Relaxed structures from a DFT study of P on As's site at the intrinsic stacking fault on (111) in GaAs (F-43m)

They can include metastable forms, forms that only their symmetry keeps from distorting, and reference structures, such as a clean host or a free molecule. Many lattices were held, and may come from another functional. Learned potentials proposed many of the starting structures, and made any amorphous part.

A periodic cell with the fault and a point defect at one site (95 As, 96 Ga and 1 P atoms), relaxed in r2SCAN:
192
Lattice="12.0318 -6.9465 0 0 13.8931 0 0 0 26.2312" pbc="T T T"
As 6.015 -3.473 2.435
As 10.029 -3.473 2.436
As 0.01 0.006 2.421
As 4.003 0.006 2.42
As 8.021 0.002 2.435
As 2.007 3.464 2.421
As 6.016 3.474 2.436
As 10.029 3.475 2.435
As 0.001 6.947 2.436
As 4.012 6.946 2.436
As 8.023 6.949 2.435
As 2.006 10.422 2.436
Ga 6.011 -1.154 3.243
Ga 2.006 5.783 3.243
Ga 10.034 5.794 3.243
Ga 8.023 -4.628 3.254
Ga 2.007 -1.154 3.253
Ga 10.027 -1.157 3.254
Ga 0.004 2.316 3.254
Ga 4.01 2.315 3.254
Ga 8.022 2.318 3.254
Ga 6.018 5.789 3.254
Ga 0.003 9.263 3.254
Ga 4.01 9.263 3.254
As 8.021 -4.63 5.71
As 2.006 -1.157 5.709
As 6.013 -1.155 5.703
As 10.027 -1.157 5.71
As 0.001 2.316 5.71
As 4.011 2.316 5.71
As 8.022 2.316 5.71
As 2.006 5.786 5.703
As 6.017 5.79 5.711
As 10.03 5.791 5.703
As 0.001 9.262 5.71
As 4.011 9.262 5.71
Ga 10.028 -5.788 6.527
Ga 4.011 -2.314 6.528
Ga 8.019 -2.313 6.526
Ga 2.006 1.159 6.529
Ga 6.016 1.158 6.528
Ga 10.028 1.159 6.529
Ga 0.001 4.632 6.528
Ga 4.011 4.632 6.528
Ga 8.025 4.633 6.526
Ga 2.006 8.102 6.526
Ga 6.017 8.105 6.53
Ga 0.001 11.579 6.527
As 10.026 -5.789 8.983
As 4.011 -2.315 8.983
As 8.02 -2.315 8.982
As 2.005 1.158 8.984
As 6.016 1.157 8.983
As 10.026 1.158 8.985
As 0 4.632 8.983
As 4.01 4.632 8.983
As 8.022 4.632 8.982
As 2.005 8.103 8.982
As 6.016 8.105 8.985
As -0.001 11.577 8.983
Ga 6.016 -3.473 9.809
Ga 10.026 -3.473 9.807
Ga -0.001 0 9.807
Ga 4.01 0 9.808
Ga 8.021 0 9.809
Ga 2.005 3.473 9.808
Ga 6.016 3.474 9.806
Ga 10.026 3.474 9.809
Ga 0 6.947 9.809
Ga 4.01 6.947 9.809
Ga 8.021 6.947 9.809
Ga 2.005 10.42 9.807
As 12.03 -6.947 12.275
As 6.015 -3.473 12.277
As 10.025 -3.474 12.275
As 4.01 0 12.276
As 8.02 -0.001 12.278
As 2.004 3.473 12.276
As 6.014 3.473 12.275
As 10.025 3.473 12.277
As -0.001 6.947 12.277
As 4.009 6.947 12.278
As 8.02 6.946 12.278
As 2.004 10.42 12.275
Ga 10.025 -5.789 13.103
Ga 8.02 -2.317 13.105
Ga 12.03 -2.316 13.103
Ga 2.003 1.157 13.102
Ga 6.014 1.158 13.103
Ga 10.025 1.157 13.103
Ga 4.009 4.63 13.103
Ga 8.018 4.63 13.105
Ga 12.03 4.631 13.103
Ga 2.003 8.105 13.105
Ga 6.014 8.104 13.104
Ga 4.009 11.577 13.104
As 10.026 -5.789 15.572
As 4.01 -2.315 15.572
As 8.023 -2.317 15.573
As 2.005 1.158 15.57
As 6.015 1.158 15.572
As 10.026 1.158 15.571
As 0 4.631 15.572
As 4.01 4.631 15.571
As 8.018 4.63 15.573
As 2.005 8.107 15.574
As 6.015 8.105 15.571
As 0 11.578 15.571
Ga 6.016 -3.473 16.393
Ga 10.029 -3.474 16.397
Ga 0 0.001 16.393
Ga 4.01 0.001 16.392
Ga 8.021 0 16.391
Ga 2.005 3.473 16.392
Ga 6.013 3.472 16.397
Ga 10.026 3.474 16.391
Ga 0 6.947 16.392
Ga 4.01 6.947 16.392
Ga 8.021 6.947 16.392
Ga 2.005 10.423 16.397
As 6.016 -3.473 18.847
As 0 0 18.848
As 4.01 0.001 18.848
As 8.021 0 18.847
As 2.005 3.474 18.848
As 10.025 3.474 18.846
As 0 6.948 18.847
As 4.01 6.947 18.847
As 8.02 6.946 18.847
As 10.031 -3.476 18.854
As 6.011 3.471 18.854
As 2.005 10.426 18.854
Ga 8.022 -4.631 19.666
Ga 6.016 -1.158 19.666
Ga 10.027 -1.157 19.665
Ga 2.006 -1.149 19.676
Ga 0.007 2.312 19.675
Ga 4.004 2.312 19.675
Ga 8.021 2.316 19.665
Ga 2.005 5.79 19.666
Ga 6.015 5.789 19.665
Ga 10.026 5.789 19.666
Ga 0 9.264 19.665
Ga 4.011 9.263 19.666
As 8.022 -4.631 22.122
As 6.015 -1.157 22.122
As 10.027 -1.157 22.122
As 2.006 -1.146 22.136
As 0.01 2.311 22.135
As 4.001 2.31 22.136
As 8.021 2.316 22.121
As 2.006 5.788 22.122
As 6.016 5.789 22.121
As 10.028 5.79 22.122
As 0 9.264 22.122
As 4.011 9.262 22.122
Ga 10.029 -5.786 22.939
Ga 4.01 -2.315 22.94
Ga 8.021 -2.314 22.938
Ga 6.016 1.16 22.939
Ga 10.028 1.159 22.94
Ga 0 4.63 22.94
Ga 4.012 4.63 22.94
Ga 8.023 4.632 22.938
Ga 2.005 8.104 22.939
Ga 6.017 8.105 22.94
Ga 0.003 11.579 22.94
Ga 2.006 1.159 23.003
As 10.045 -5.788 25.394
As 4.003 -2.301 25.394
As 8.02 -2.314 25.395
P 2.006 1.159 25.395
As 6 1.158 25.394
As 10.027 1.159 25.396
As 0.009 4.617 25.394
As 4.003 4.617 25.394
As 8.023 4.633 25.394
As 2.006 8.103 25.395
As 6.016 8.104 25.396
As 0.009 11.594 25.395
Ga 6.01 -3.466 26.212
Ga 10.028 -3.472 26.21
Ga 0.052 0.031 26.191
Ga 3.961 0.03 26.19
Ga 8.013 0.003 26.211
Ga 2.006 3.416 26.19
Ga 6.017 3.474 26.211
Ga 10.034 3.482 26.211
Ga 0.003 6.939 26.212
Ga 4.009 6.938 26.212
Ga 8.032 6.95 26.211
Ga 2.006 10.421 26.21
